Relaxed structures from a DFT study of a vacancy of Mo in free-standing monolayer 2H-MoSe2

They can include metastable forms and reference structures, such as a clean host or a free molecule. Learned potentials proposed many of the starting structures, and made any amorphous part.

A slab (Mo35Se72, charge +1, net moment 1 μB), relaxed in r2SCAN+rVV10:
107
Lattice="19.822 0 0 -9.911 17.1663 0 0 0 19" pbc="T T F"
Se 8.121 16.132 7.746
Se 6.57 13.316 7.845
Se 4.906 16.197 7.844
Se 3.286 1.897 7.929
Se 6.604 1.911 7.898
Se 9.91 1.912 7.882
Se 13.217 1.914 7.871
Se 16.545 1.902 7.867
Se -1.643 4.778 7.902
Se 1.651 4.762 7.912
Se 4.958 4.763 7.898
Se 8.263 4.77 7.886
Se 11.567 4.773 7.882
Se 14.874 4.771 7.886
Se -3.305 7.627 7.896
Se -0.003 7.625 7.896
Se 3.301 7.622 7.889
Se 6.611 7.626 7.882
Se 9.918 7.63 7.882
Se 13.217 7.63 7.891
Se -4.958 10.491 7.897
Se -1.661 10.486 7.893
Se 1.639 10.48 7.882
Se 4.943 10.475 7.87
Se 8.267 10.489 7.872
Se 11.569 10.495 7.887
Se -0.015 13.346 7.883
Se 3.276 13.336 7.861
Se -6.595 13.354 7.904
Se -3.309 13.351 7.897
Se 9.919 13.376 7.869
Se -4.962 16.215 7.913
Se -1.66 16.213 7.89
Se 1.632 16.21 7.87
Se 0.006 1.807 8.045
Se -8.346 16.267 8.048
Mo 9.909 0.003 9.539
Mo 13.197 0.001 9.521
Mo 8.265 2.865 9.547
Mo 11.568 2.863 9.536
Mo 14.882 2.853 9.531
Mo 6.613 5.724 9.546
Mo 9.916 5.725 9.542
Mo 13.218 5.719 9.546
Mo 1.65 8.58 9.549
Mo 4.957 8.58 9.539
Mo 8.264 8.586 9.536
Mo 11.562 8.587 9.546
Mo -0.005 11.441 9.545
Mo 3.296 11.438 9.531
Mo 6.599 11.428 9.521
Mo 9.912 11.461 9.533
Mo -1.655 14.305 9.549
Mo 1.643 14.301 9.531
Mo 4.933 14.292 9.506
Mo 8.219 14.302 9.486
Mo 6.586 17.132 9.483
Mo 3.329 0 9.608
Mo 6.615 0.007 9.558
Mo -1.627 2.868 9.553
Mo 1.665 2.884 9.607
Mo 4.957 2.861 9.568
Mo 0.003 5.726 9.566
Mo 3.314 5.725 9.557
Mo 16.515 5.72 9.557
Mo -1.654 8.58 9.554
Mo 14.864 8.582 9.554
Mo -3.307 11.443 9.555
Mo 13.21 11.442 9.558
Mo -8.241 14.323 9.555
Mo -4.951 14.305 9.567
Se 8.292 16.23 11.053
Se 6.625 1.914 11.216
Se 9.921 1.91 11.199
Se 13.223 1.902 11.187
Se 16.538 1.866 11.174
Se -1.651 4.773 11.223
Se 1.663 4.809 11.238
Se 4.97 4.78 11.215
Se 8.269 4.774 11.204
Se 11.565 4.766 11.2
Se 14.866 4.753 11.204
Se -3.307 7.629 11.214
Se 0 7.639 11.216
Se 3.31 7.639 11.207
Se 6.615 7.637 11.199
Se 9.91 7.632 11.2
Se 13.21 7.626 11.207
Se -4.958 10.487 11.214
Se -1.652 10.49 11.21
Se 1.652 10.492 11.2
Se 4.952 10.491 11.19
Se 8.259 10.499 11.188
Se 11.549 10.496 11.205
Se -6.603 13.349 11.225
Se -3.295 13.347 11.217
Se 3.297 13.347 11.184
Se 6.588 13.345 11.162
Se 0.002 13.35 11.2
Se 9.886 13.387 11.177
Se -4.915 16.202 11.239
Se -1.64 16.213 11.208
Se 1.651 16.21 11.191
Se 4.942 16.199 11.161
Se 3.324 1.919 11.254
Se 0.033 1.951 11.252
Se -8.203 16.219 11.254

A slab (Mo35Se72, charge +1, net moment 3 μB), relaxed in r2SCAN+rVV10:
107
Lattice="19.822 0 0 -9.911 17.1663 0 0 0 19" pbc="T T F"
Se 3.338 1.899 7.829
Se 6.626 1.914 7.841
Se 9.91 1.914 7.838
Se 13.195 1.914 7.84
Se 16.483 1.9 7.826
Se -1.66 4.794 7.803
Se 1.66 4.794 7.804
Se 4.966 4.781 7.845
Se 8.264 4.779 7.84
Se 11.557 4.779 7.84
Se 14.855 4.782 7.844
Se -3.311 7.637 7.838
Se 3.31 7.636 7.838
Se 6.614 7.639 7.838
Se 9.911 7.64 7.841
Se 13.207 7.639 7.838
Se -4.95 10.485 7.84
Se -1.648 10.483 7.838
Se 1.647 10.483 7.837
Se 4.949 10.485 7.839
Se 8.264 10.503 7.839
Se 11.558 10.503 7.84
Se -6.558 13.326 7.822
Se -3.284 13.34 7.84
Se -0.001 13.343 7.839
Se 3.282 13.34 7.838
Se 6.559 13.326 7.819
Se -4.901 16.194 7.825
Se -1.637 16.209 7.836
Se 1.635 16.209 7.836
Se 4.899 16.193 7.823
Se 0 7.62 7.854
Se 9.911 13.401 7.86
Se -8.197 16.187 7.909
Se 8.19 16.186 7.901
Se 0 1.646 8.295
Mo 9.911 0.004 9.499
Mo 4.975 2.867 9.5
Mo 8.268 2.869 9.499
Mo 11.553 2.869 9.498
Mo 14.846 2.867 9.498
Mo 1.782 2.975 9.501
Mo 18.039 2.974 9.499
Mo -3.3 5.734 9.499
Mo 0 5.688 9.5
Mo 3.3 5.734 9.5
Mo 6.615 5.736 9.499
Mo 9.911 5.733 9.499
Mo 13.206 5.736 9.499
Mo -1.66 8.581 9.499
Mo 1.659 8.581 9.5
Mo 4.96 8.583 9.499
Mo 8.26 8.596 9.499
Mo 11.561 8.596 9.499
Mo 14.861 8.583 9.499
Mo -6.6 11.439 9.499
Mo -3.295 11.435 9.499
Mo 0 11.436 9.499
Mo 3.294 11.435 9.498
Mo 6.6 11.439 9.497
Mo 9.91 11.464 9.498
Mo -8.165 14.277 9.498
Mo -4.931 14.294 9.5
Mo -1.642 14.302 9.499
Mo 1.641 14.302 9.499
Mo 4.931 14.293 9.497
Mo 8.163 14.277 9.498
Mo -6.503 17.16 9.501
Mo -3.276 17.165 9.499
Mo 3.275 17.164 9.498
Mo 6.503 17.161 9.496
Se 0 1.65 10.711
Se 0 7.621 11.145
Se 9.91 13.401 11.136
Se -8.191 16.187 11.094
Se 8.197 16.187 11.086
Se 3.34 1.899 11.172
Se 6.626 1.914 11.157
Se 9.911 1.914 11.16
Se 13.195 1.913 11.156
Se 16.482 1.898 11.17
Se -1.661 4.794 11.196
Se 1.66 4.796 11.197
Se 4.966 4.782 11.153
Se 8.264 4.779 11.158
Se 11.558 4.778 11.158
Se 14.855 4.781 11.152
Se -3.311 7.636 11.16
Se 3.311 7.637 11.161
Se 6.614 7.639 11.16
Se 9.91 7.64 11.157
Se 13.207 7.639 11.16
Se -4.95 10.485 11.158
Se -1.648 10.483 11.161
Se 1.648 10.483 11.161
Se 4.95 10.486 11.157
Se 8.263 10.503 11.157
Se 11.557 10.503 11.158
Se -6.56 13.327 11.177
Se -3.283 13.34 11.159
Se 0 13.343 11.16
Se 3.284 13.34 11.158
Se 6.558 13.326 11.175
Se -4.9 16.193 11.174
Se -1.636 16.21 11.162
Se 1.636 16.21 11.161
Se 4.901 16.193 11.172

A slab (Mo35Se72, charge +1, net moment 5 μB), relaxed in r2SCAN+rVV10:
107
Lattice="19.822 0 0 -9.911 17.1663 0 0 0 19" pbc="T T F"
Se 3.346 1.899 7.838
Se 6.63 1.911 7.841
Se 9.911 1.91 7.837
Se 13.191 1.912 7.841
Se 16.475 1.899 7.837
Se -1.667 4.814 7.793
Se 1.666 4.814 7.793
Se 4.967 4.782 7.846
Se 8.264 4.775 7.841
Se 11.557 4.775 7.841
Se 14.854 4.782 7.845
Se -3.313 7.642 7.837
Se 3.312 7.642 7.838
Se 6.612 7.634 7.838
Se 9.91 7.634 7.841
Se 13.209 7.634 7.838
Se -4.949 10.483 7.838
Se -1.648 10.484 7.838
Se 1.647 10.484 7.838
Se 4.948 10.483 7.838
Se 8.256 10.488 7.843
Se 11.565 10.488 7.843
Se -6.564 13.326 7.818
Se -3.286 13.338 7.843
Se -0.001 13.342 7.838
Se 3.285 13.337 7.843
Se 6.562 13.325 7.817
Se 9.911 13.35 7.845
Se -4.89 16.185 7.812
Se -1.636 16.207 7.838
Se 1.635 16.208 7.838
Se 4.887 16.185 7.811
Se 0 7.624 7.856
Se -8.205 16.196 7.974
Se 8.203 16.195 7.971
Se 0 1.67 8.33
Mo 9.91 0.004 9.5
Mo 4.984 2.867 9.5
Mo 8.27 2.865 9.5
Mo 11.551 2.865 9.5
Mo 14.837 2.868 9.5
Mo 1.792 3.018 9.5
Mo 18.029 3.019 9.5
Mo -3.302 5.742 9.5
Mo -0.001 5.692 9.501
Mo 3.301 5.742 9.5
Mo 6.614 5.732 9.5
Mo 9.91 5.729 9.5
Mo 13.207 5.733 9.5
Mo -1.661 8.584 9.5
Mo 1.66 8.584 9.5
Mo 4.96 8.584 9.5
Mo 8.258 8.584 9.5
Mo 11.563 8.584 9.5
Mo 14.861 8.584 9.5
Mo -6.592 11.435 9.5
Mo -3.297 11.431 9.5
Mo -0.001 11.437 9.5
Mo 3.296 11.431 9.5
Mo 6.591 11.435 9.5
Mo 9.91 11.439 9.5
Mo -8.194 14.212 9.501
Mo 8.193 14.212 9.499
Mo -4.936 14.298 9.501
Mo -1.641 14.3 9.5
Mo 1.64 14.3 9.5
Mo 4.935 14.298 9.499
Mo -6.464 17.144 9.501
Mo 6.462 17.143 9.498
Mo -3.277 17.161 9.5
Mo 3.276 17.161 9.5
Se -0.001 1.672 10.673
Se -8.202 16.195 11.03
Se 8.203 16.195 11.027
Se -0.001 7.625 11.146
Se 3.347 1.899 11.162
Se 6.63 1.911 11.159
Se 9.91 1.911 11.162
Se 13.191 1.912 11.159
Se 16.474 1.898 11.162
Se -1.668 4.814 11.207
Se 1.666 4.814 11.207
Se 4.967 4.782 11.154
Se 8.264 4.775 11.158
Se 11.557 4.775 11.158
Se 14.854 4.782 11.154
Se -3.313 7.642 11.162
Se 3.312 7.642 11.163
Se 6.612 7.634 11.162
Se 9.911 7.633 11.159
Se 13.209 7.634 11.161
Se -4.949 10.483 11.162
Se -1.648 10.484 11.162
Se 1.647 10.484 11.162
Se 4.948 10.483 11.162
Se 8.256 10.488 11.157
Se 11.565 10.488 11.156
Se -6.564 13.325 11.183
Se -3.286 13.338 11.157
Se 0 13.342 11.162
Se 3.285 13.338 11.157
Se 6.563 13.326 11.182
Se 9.91 13.35 11.154
Se -4.889 16.185 11.188
Se -1.636 16.208 11.162
Se 1.635 16.208 11.162
Se 4.889 16.185 11.187

A slab (Mo35Se72, charge +2), relaxed in HSE06:
107
Lattice="19.6876 0 0 -9.8438 17.05 0 0 0 19" pbc="T T F"
Se 3.275 1.866 7.847
Se 13.108 1.89 7.846
Se 16.392 1.899 7.8
Se -0.007 2.033 7.765
Se 4.932 4.726 7.836
Se 8.207 4.729 7.848
Se 11.477 4.733 7.849
Se 14.748 4.739 7.833
Se -1.655 4.795 7.782
Se 1.648 4.775 7.791
Se -3.295 7.596 7.834
Se -0.003 7.601 7.826
Se 3.288 7.587 7.827
Se 6.571 7.575 7.837
Se 9.847 7.575 7.85
Se 13.116 7.581 7.847
Se -1.646 10.431 7.848
Se 1.638 10.429 7.84
Se 4.924 10.422 7.839
Se 8.215 10.421 7.849
Se 3.273 13.262 7.848
Se 4.875 16.086 7.837
Se 6.566 1.887 7.861
Se 9.84 1.892 7.859
Se -4.928 10.424 7.863
Se 11.482 10.424 7.87
Se -6.547 13.254 7.882
Se -3.281 13.262 7.875
Se -0.004 13.267 7.858
Se 6.567 13.272 7.853
Se 9.853 13.29 7.902
Se -4.907 16.082 7.874
Se -1.642 16.104 7.87
Se 1.632 16.105 7.862
Se 8.205 16.144 7.904
Se -8.306 16.144 8.094
Mo -1.665 2.906 9.432
Mo 6.545 17.028 9.446
Mo 6.564 0.002 9.528
Mo 9.843 0.005 9.518
Mo 13.121 0.007 9.511
Mo 4.914 2.836 9.5
Mo 8.202 2.841 9.51
Mo 11.483 2.842 9.507
Mo 14.765 2.835 9.48
Mo 1.645 2.897 9.456
Mo -0.002 5.688 9.461
Mo 3.283 5.683 9.474
Mo 6.562 5.682 9.492
Mo 9.841 5.681 9.502
Mo 13.121 5.683 9.496
Mo 16.401 5.689 9.473
Mo -1.645 8.528 9.488
Mo 1.644 8.528 9.482
Mo 4.926 8.521 9.485
Mo 8.203 8.523 9.498
Mo 11.483 8.521 9.509
Mo 14.758 8.521 9.502
Mo -3.281 11.361 9.516
Mo 0 11.366 9.502
Mo 3.281 11.366 9.495
Mo 6.566 11.358 9.495
Mo 9.838 11.368 9.525
Mo 13.127 11.358 9.53
Mo -4.918 14.204 9.541
Mo -1.637 14.209 9.521
Mo 1.64 14.208 9.51
Mo 4.915 14.204 9.503
Mo -6.517 17.025 9.541
Mo -8.16 14.157 9.571
Mo 8.175 14.202 9.558
Se -0.014 1.78 10.897
Se 3.252 1.902 11.15
Se 16.439 1.887 11.103
Se 4.916 4.741 11.14
Se 14.769 4.731 11.134
Se -1.638 4.753 11.121
Se 1.631 4.758 11.127
Se -3.28 7.57 11.141
Se 0.002 7.576 11.128
Se 3.282 7.575 11.133
Se 6.559 7.574 11.145
Se 1.644 10.412 11.146
Se 4.919 10.409 11.143
Se 8.243 16.082 11.099
Se 6.558 1.908 11.165
Se 9.845 1.903 11.166
Se 13.133 1.903 11.156
Se 8.199 4.742 11.155
Se 11.484 4.739 11.155
Se 9.838 7.572 11.156
Se 13.123 7.568 11.157
Se -4.913 10.399 11.169
Se -1.634 10.409 11.156
Se 8.191 10.406 11.159
Se 11.479 10.402 11.172
Se -6.519 13.22 11.219
Se -3.264 13.248 11.178
Se 6.525 13.228 11.168
Se 9.841 13.246 11.204
Se 0.007 13.254 11.164
Se 3.278 13.253 11.157
Se -8.091 16.029 11.235
Se -4.888 16.091 11.208
Se -1.631 16.104 11.176
Se 1.643 16.103 11.165
Se 4.935 16.101 11.152

A slab (Mo35Se72, charge +1, net moment 3 μB), relaxed in HSE06:
107
Lattice="19.6876 0 0 -9.8438 17.05 0 0 0 19" pbc="T T F"
Se 3.307 1.909 7.848
Se -1.629 4.742 7.85
Se 1.649 4.747 7.846
Se 4.911 10.408 7.849
Se 3.256 13.246 7.849
Se 6.513 13.23 7.832
Se -6.551 13.268 7.85
Se -4.908 16.104 7.847
Se 4.87 16.075 7.833
Se 0.026 1.84 7.927
Se 6.58 1.9 7.853
Se 9.852 1.899 7.852
Se 13.131 1.895 7.853
Se 16.432 1.873 7.861
Se 4.936 4.748 7.853
Se 8.215 4.743 7.852
Se 11.492 4.739 7.854
Se 14.772 4.73 7.854
Se -3.282 7.574 7.858
Se -0.001 7.577 7.855
Se 3.283 7.579 7.85
Se 6.571 7.582 7.851
Se 9.85 7.582 7.854
Se 13.126 7.579 7.855
Se -4.926 10.421 7.858
Se -1.647 10.416 7.854
Se 1.631 10.413 7.852
Se 8.207 10.424 7.853
Se 11.482 10.428 7.854
Se -3.282 13.261 7.856
Se -0.011 13.256 7.852
Se 9.839 13.294 7.86
Se -1.638 16.103 7.851
Se 1.626 16.099 7.85
Se 8.141 16.067 7.895
Se -8.236 16.152 7.927
Mo 3.327 0.032 9.51
Mo 6.575 0.004 9.505
Mo 9.842 0.003 9.504
Mo 8.217 2.849 9.504
Mo 11.493 2.843 9.504
Mo 14.78 2.834 9.505
Mo -1.604 2.857 9.504
Mo 1.691 2.865 9.51
Mo 4.941 2.853 9.505
Mo -3.277 5.674 9.508
Mo 0.005 5.682 9.506
Mo 3.29 5.692 9.504
Mo 6.576 5.691 9.504
Mo 9.853 5.688 9.504
Mo 13.133 5.683 9.506
Mo -1.642 8.523 9.507
Mo 1.641 8.522 9.505
Mo 4.923 8.521 9.503
Mo 8.208 8.532 9.503
Mo 11.488 8.532 9.506
Mo 14.763 8.524 9.507
Mo -6.569 11.375 9.508
Mo -3.284 11.367 9.507
Mo -0.007 11.362 9.505
Mo 3.271 11.356 9.503
Mo 6.551 11.356 9.501
Mo 9.844 11.383 9.504
Mo -8.171 14.231 9.505
Mo -4.921 14.213 9.507
Mo -1.643 14.21 9.505
Mo 1.627 14.204 9.503
Mo 4.895 14.192 9.501
Mo 8.128 14.171 9.499
Mo 3.266 17.045 9.502
Mo 6.493 17.004 9.499
Se 0.033 1.858 11.106
Se 16.433 1.869 11.145
Se 9.835 13.297 11.144
Se -8.218 16.149 11.108
Se 8.168 16.082 11.073
Se 3.312 1.912 11.167
Se 6.582 1.901 11.155
Se 9.852 1.899 11.156
Se 13.131 1.893 11.154
Se -1.628 4.74 11.164
Se 4.937 4.75 11.155
Se 8.215 4.743 11.156
Se 11.491 4.738 11.156
Se 14.771 4.728 11.158
Se 1.651 4.752 11.167
Se -3.282 7.574 11.157
Se 0.001 7.578 11.157
Se 3.284 7.58 11.158
Se 6.57 7.583 11.155
Se 9.849 7.582 11.156
Se 13.125 7.578 11.158
Se -4.926 10.421 11.157
Se -1.645 10.417 11.158
Se 1.633 10.413 11.157
Se 4.913 10.409 11.155
Se 8.205 10.425 11.153
Se 11.479 10.429 11.158
Se 3.258 13.247 11.155
Se 6.515 13.233 11.167
Se -6.553 13.27 11.165
Se -3.28 13.261 11.157
Se -0.009 13.257 11.157
Se -4.903 16.104 11.167
Se -1.637 16.104 11.158
Se 1.627 16.1 11.156
Se 4.875 16.075 11.168

A slab (Mo35Se72, charge +1, net moment 1 μB), relaxed in HSE06:
107
Lattice="19.6876 0 0 -9.8438 17.05 0 0 0 19" pbc="T T F"
Se 6.52 13.224 7.84
Se 8.066 16.023 7.766
Se 4.869 16.084 7.84
Se 3.27 1.889 7.922
Se 6.56 1.9 7.894
Se 9.843 1.899 7.877
Se 13.127 1.899 7.865
Se 16.43 1.887 7.855
Se 1.643 4.733 7.902
Se 4.925 4.732 7.894
Se 8.206 4.738 7.881
Se 11.488 4.74 7.873
Se 14.773 4.74 7.873
Se -1.63 4.755 7.883
Se -3.281 7.578 7.883
Se 0 7.577 7.888
Se 3.28 7.571 7.884
Se 6.566 7.574 7.877
Se 9.849 7.578 7.873
Se 13.128 7.579 7.877
Se -4.921 10.419 7.882
Se -1.645 10.416 7.882
Se 1.631 10.411 7.878
Se 4.91 10.404 7.867
Se 8.207 10.418 7.864
Se 11.491 10.423 7.872
Se 3.253 13.245 7.86
Se -6.541 13.26 7.88
Se -3.281 13.261 7.886
Se -0.012 13.257 7.877
Se 9.848 13.285 7.853
Se -4.922 16.107 7.9
Se -1.646 16.105 7.884
Se 1.621 16.1 7.868
Se 0.012 1.805 8.031
Se -8.272 16.155 8.023
Mo 6.571 0.005 9.546
Mo 9.842 0.003 9.529
Mo 13.109 -0.001 9.512
Mo 8.21 2.846 9.536
Mo 11.49 2.844 9.523
Mo 14.781 2.836 9.513
Mo -1.614 2.861 9.527
Mo -3.283 5.683 9.536
Mo 0.003 5.689 9.547
Mo 3.29 5.689 9.546
Mo 6.57 5.686 9.536
Mo 9.85 5.686 9.527
Mo 13.13 5.681 9.526
Mo -4.923 8.524 9.533
Mo -1.642 8.524 9.536
Mo 1.64 8.524 9.536
Mo 4.924 8.522 9.529
Mo 8.208 8.529 9.522
Mo 11.485 8.529 9.526
Mo -6.564 11.365 9.534
Mo -3.283 11.365 9.535
Mo -0.005 11.364 9.531
Mo 3.274 11.36 9.522
Mo 6.554 11.353 9.512
Mo 9.847 11.382 9.511
Mo -8.174 14.22 9.523
Mo -4.916 14.208 9.544
Mo -1.642 14.209 9.535
Mo 1.631 14.205 9.522
Mo 4.898 14.195 9.499
Mo 8.157 14.199 9.47
Mo 6.532 17.015 9.471
Mo 3.313 0.001 9.587
Mo 4.925 2.844 9.558
Mo 1.658 2.869 9.591
Se 16.427 1.857 11.144
Se 6.543 13.254 11.148
Se 9.823 13.296 11.143
Se 4.906 16.089 11.148
Se 8.216 16.11 11.068
Se 0.022 1.934 11.208
Se 3.302 1.905 11.234
Se 6.582 1.9 11.197
Se 9.856 1.898 11.18
Se 13.136 1.893 11.166
Se -1.642 4.746 11.198
Se 4.937 4.75 11.197
Se 8.215 4.743 11.184
Se 11.49 4.736 11.177
Se 14.766 4.723 11.177
Se 1.65 4.78 11.217
Se -3.285 7.578 11.187
Se -0.001 7.588 11.192
Se 3.288 7.589 11.189
Se 6.572 7.586 11.18
Se 9.847 7.582 11.176
Se 13.122 7.576 11.179
Se -4.924 10.416 11.186
Se -1.642 10.419 11.186
Se 1.639 10.421 11.182
Se 4.92 10.419 11.174
Se 8.207 10.429 11.165
Se 11.474 10.426 11.176
Se -6.556 13.256 11.195
Se -3.274 13.255 11.191
Se 0 13.259 11.182
Se 3.274 13.257 11.168
Se -8.161 16.101 11.201
Se -4.881 16.088 11.215
Se -1.628 16.102 11.189
Se 1.639 16.101 11.174

A slab (Mo35Se72, charge +1, net moment 3 μB), relaxed in HSE06:
107
Lattice="19.6876 0 0 -9.8438 17.05 0 0 0 19" pbc="T T F"
Se 3.319 1.883 7.84
Se 6.582 1.899 7.849
Se 9.844 1.899 7.847
Se 16.368 1.884 7.841
Se 8.209 4.745 7.848
Se 11.48 4.745 7.849
Se -1.652 4.768 7.808
Se 1.651 4.769 7.806
Se -3.288 7.587 7.846
Se 3.288 7.587 7.844
Se 6.57 7.586 7.846
Se 13.118 7.586 7.847
Se -4.915 10.413 7.85
Se -1.636 10.412 7.846
Se 1.636 10.412 7.845
Se 4.915 10.413 7.848
Se 8.208 10.43 7.849
Se 11.48 10.43 7.85
Se -6.509 13.231 7.827
Se -3.259 13.248 7.848
Se 3.26 13.249 7.848
Se 6.51 13.232 7.826
Se 0.001 13.252 7.847
Se -4.865 16.079 7.832
Se -1.623 16.098 7.845
Se 1.626 16.099 7.846
Se 4.866 16.08 7.834
Se 13.106 1.899 7.851
Se 14.755 4.75 7.855
Se 4.932 4.75 7.853
Se 0 7.569 7.862
Se 9.845 7.587 7.85
Se 9.844 13.309 7.874
Se -8.134 16.066 7.915
Se 8.131 16.066 7.909
Se -0.001 1.63 8.312
Mo 9.844 0.003 9.501
Mo 4.944 2.848 9.499
Mo 8.213 2.848 9.5
Mo 11.475 2.848 9.501
Mo 14.743 2.849 9.502
Mo 1.767 2.968 9.499
Mo 17.921 2.967 9.501
Mo 0 5.65 9.5
Mo -3.278 5.7 9.501
Mo 3.277 5.7 9.499
Mo 6.57 5.696 9.499
Mo 9.844 5.693 9.5
Mo 13.117 5.697 9.501
Mo -1.648 8.524 9.501
Mo 1.649 8.524 9.5
Mo 4.926 8.524 9.5
Mo 8.204 8.537 9.5
Mo 11.484 8.537 9.501
Mo 14.762 8.524 9.501
Mo -6.553 11.362 9.502
Mo -3.271 11.357 9.501
Mo 0 11.358 9.501
Mo 3.271 11.357 9.5
Mo 6.554 11.361 9.5
Mo 9.844 11.381 9.501
Mo -8.095 14.172 9.501
Mo -4.897 14.193 9.501
Mo -1.628 14.204 9.501
Mo 1.63 14.204 9.501
Mo 4.897 14.193 9.501
Mo 8.097 14.173 9.502
Mo -6.453 17.037 9.501
Mo -3.253 17.045 9.5
Mo 3.254 17.045 9.502
Mo 6.456 17.039 9.501
Se 0.001 1.629 10.688
Se 4.932 4.75 11.146
Se 14.755 4.751 11.148
Se 0 7.569 11.138
Se 9.845 13.309 11.128
Se -8.128 16.067 11.092
Se 8.137 16.067 11.088
Se 3.319 1.884 11.16
Se 6.582 1.899 11.151
Se 9.843 1.9 11.155
Se 13.105 1.899 11.153
Se 16.369 1.884 11.162
Se 8.208 4.745 11.152
Se 11.479 4.745 11.153
Se -1.651 4.768 11.194
Se 1.651 4.768 11.193
Se -3.288 7.588 11.156
Se 3.288 7.587 11.155
Se 6.57 7.586 11.153
Se 9.844 7.587 11.151
Se 13.118 7.586 11.155
Se -4.915 10.413 11.153
Se -1.636 10.412 11.156
Se 1.637 10.412 11.155
Se 4.915 10.412 11.152
Se 8.207 10.43 11.152
Se 11.48 10.43 11.153
Se -6.508 13.232 11.177
Se -3.259 13.248 11.154
Se 3.26 13.248 11.154
Se 6.509 13.23 11.175
Se 0.001 13.251 11.154
Se -4.863 16.08 11.169
Se -1.624 16.098 11.156
Se 1.625 16.098 11.157
Se 4.867 16.08 11.17

A slab (Mo35Se72, charge +1, net moment 1 μB), relaxed in HSE06:
107
Lattice="19.6876 0 0 -9.8438 17.05 0 0 0 19" pbc="T T F"
Se 3.31 1.911 7.849
Se -1.627 4.742 7.848
Se 1.65 4.753 7.842
Se 4.909 10.406 7.849
Se 3.251 13.244 7.849
Se 6.503 13.225 7.827
Se -6.549 13.27 7.846
Se -4.903 16.103 7.842
Se -1.638 16.103 7.85
Se 1.623 16.098 7.85
Se 4.862 16.07 7.828
Se 0.03 1.845 7.926
Se 6.583 1.902 7.852
Se 9.854 1.9 7.851
Se 13.133 1.894 7.854
Se 16.438 1.867 7.867
Se 8.217 4.744 7.851
Se 11.494 4.739 7.853
Se 14.775 4.728 7.854
Se 4.939 4.75 7.852
Se -3.282 7.573 7.857
Se -0.001 7.577 7.855
Se 3.283 7.579 7.85
Se 6.572 7.583 7.851
Se 9.851 7.584 7.853
Se 13.127 7.579 7.854
Se -4.927 10.421 7.857
Se -1.648 10.415 7.853
Se 1.629 10.411 7.851
Se 8.207 10.426 7.852
Se 11.481 10.431 7.853
Se -3.282 13.26 7.855
Se -0.012 13.255 7.851
Se 9.837 13.302 7.866
Se 8.139 16.066 7.913
Se -8.229 16.152 7.924
Mo 3.341 0.028 9.508
Mo 6.576 0.005 9.504
Mo 9.841 0.004 9.503
Mo 8.219 2.849 9.503
Mo 11.495 2.842 9.503
Mo 14.781 2.833 9.505
Mo -1.596 2.865 9.506
Mo 1.694 2.88 9.508
Mo 4.947 2.856 9.504
Mo -3.275 5.673 9.507
Mo 0.006 5.681 9.507
Mo 3.292 5.692 9.504
Mo 6.577 5.693 9.503
Mo 9.854 5.689 9.504
Mo 13.135 5.683 9.505
Mo -1.643 8.523 9.506
Mo 1.64 8.521 9.504
Mo 4.924 8.52 9.503
Mo 8.209 8.533 9.503
Mo 11.489 8.534 9.505
Mo 14.763 8.524 9.506
Mo -6.569 11.378 9.506
Mo -3.284 11.366 9.506
Mo -0.009 11.361 9.504
Mo 3.268 11.354 9.502
Mo 6.548 11.356 9.501
Mo 9.843 11.384 9.503
Mo -8.159 14.235 9.505
Mo -4.92 14.214 9.506
Mo -1.643 14.21 9.504
Mo 1.623 14.203 9.503
Mo 4.889 14.189 9.501
Mo 8.106 14.162 9.499
Mo 3.264 17.042 9.502
Mo 6.475 16.99 9.5
Se 0.036 1.857 11.103
Se 16.438 1.864 11.141
Se 9.834 13.305 11.139
Se 8.165 16.079 11.056
Se -8.215 16.151 11.103
Se 3.315 1.913 11.164
Se 6.584 1.903 11.155
Se 9.854 1.899 11.155
Se 13.133 1.892 11.154
Se -1.626 4.741 11.167
Se 8.217 4.744 11.155
Se 11.493 4.738 11.155
Se 14.773 4.726 11.157
Se 1.652 4.756 11.17
Se 4.94 4.751 11.155
Se -3.282 7.574 11.156
Se 0 7.578 11.157
Se 3.284 7.58 11.157
Se 6.572 7.584 11.155
Se 9.85 7.584 11.155
Se 13.126 7.579 11.158
Se -4.927 10.422 11.155
Se -1.646 10.416 11.158
Se 1.63 10.412 11.157
Se 4.91 10.407 11.155
Se 8.205 10.427 11.152
Se 11.479 10.432 11.157
Se 3.252 13.244 11.155
Se 6.505 13.228 11.173
Se -6.55 13.271 11.167
Se -3.28 13.261 11.156
Se -0.011 13.255 11.157
Se -4.898 16.103 11.169
Se -1.637 16.104 11.157
Se 1.624 16.099 11.156
Se 4.865 16.068 11.173
